K2CdGeTe4 (I-42m)

K2CdGeTe4 was built from Cs2CdGeTe4 (I-42m; itself a constructed crystal) by replacing Cs by K.

Method
The geometry is from HSE06 (VASP, 500 eV cutoff) under symmetry constraints. Single-point runs followed with G0W0@PBEsol (VASP). Values from r2SCAN (VASP) follow a separate relaxation.

Computing times, on virtual CPUs of a shared Intel Xeon server
Method | k-points | One run
HSE06 (VASP) | 3×3×3 | 7 min on 4 CPUs
r2SCAN (VASP) | 5×5×5 | 4.7 min on 1 CPU
SCAN (VASP) | 5×5×5 | 6.3 min on 1 CPU
CAM-B3LYP (VASP) | 3×3×3 | 5.3 min on 4 CPUs
G0W0@PBEsol (VASP) | 2×2×2 | 7.4 min on 16 CPUs
evGW0@PBEsol (VASP) | 2×2×2 | 24 min on 16 CPUs
One run is the wall time to compute the 8-atom cell from scratch, at fixed geometry with those k-points, plus any analysis of its bands, orbitals and charges, which differs between methods. Semilocal runs correct the energies, forces and stresses of HSE06 (VASP) for a coarse k-mesh, and a single run's time leaves them out.

The G0W0@PBEsol gap is rough, as its basis and k-mesh aren't fully converged. Spin-orbit coupling is left out of the properties listed below, though the crystal holds Te.

Properties
Property | Method and value
Band gap (eV) | HSE06 gives 1.35, G0W0@PBEsol gives 1.51, r2SCAN gives 0.82
Formation energy (eV/atom) | HSE06 gives −0.699, r2SCAN gives −0.734
Volume per atom (Å³) | HSE06 gives 34.42, r2SCAN gives 34.01
Harmonic-mean electron mass (m_e) | HSE06 gives 0.341, r2SCAN gives 0.339

In HSE06 the gap is indirect. The self-consistent evGW0@PBEsol in the program VASP gives a band gap of 1.69 eV. CAM-B3LYP typically makes a semiconductor's gap 2.5 eV too wide. The hybrid CAM-B3LYP in the program VASP disagrees on the band gap, giving 3.83 eV. PBEsol in the program GPAW disagrees on the band gap, giving 0.34 eV.

Stability
At 0 K, the machine-learned potential MACE-MPA-0 finds no imaginary vibration in a supercell of 64 atoms.

Structure
The crystal is tetragonal (I-42m). Its primitive cell in extended XYZ format, in Å:
8
Lattice="-4.345 4.345 3.6462 4.345 -4.345 3.6462 4.345 4.345 -3.6462" pbc="T T T"
Ge 0 0 3.646
Cd 0 0 0
Te 1.445 1.445 5.265
Te -1.445 1.445 2.027
Te 2.9 2.9 1.619
Te 1.445 -1.445 2.027
K 4.345 0 0
K 0 4.345 0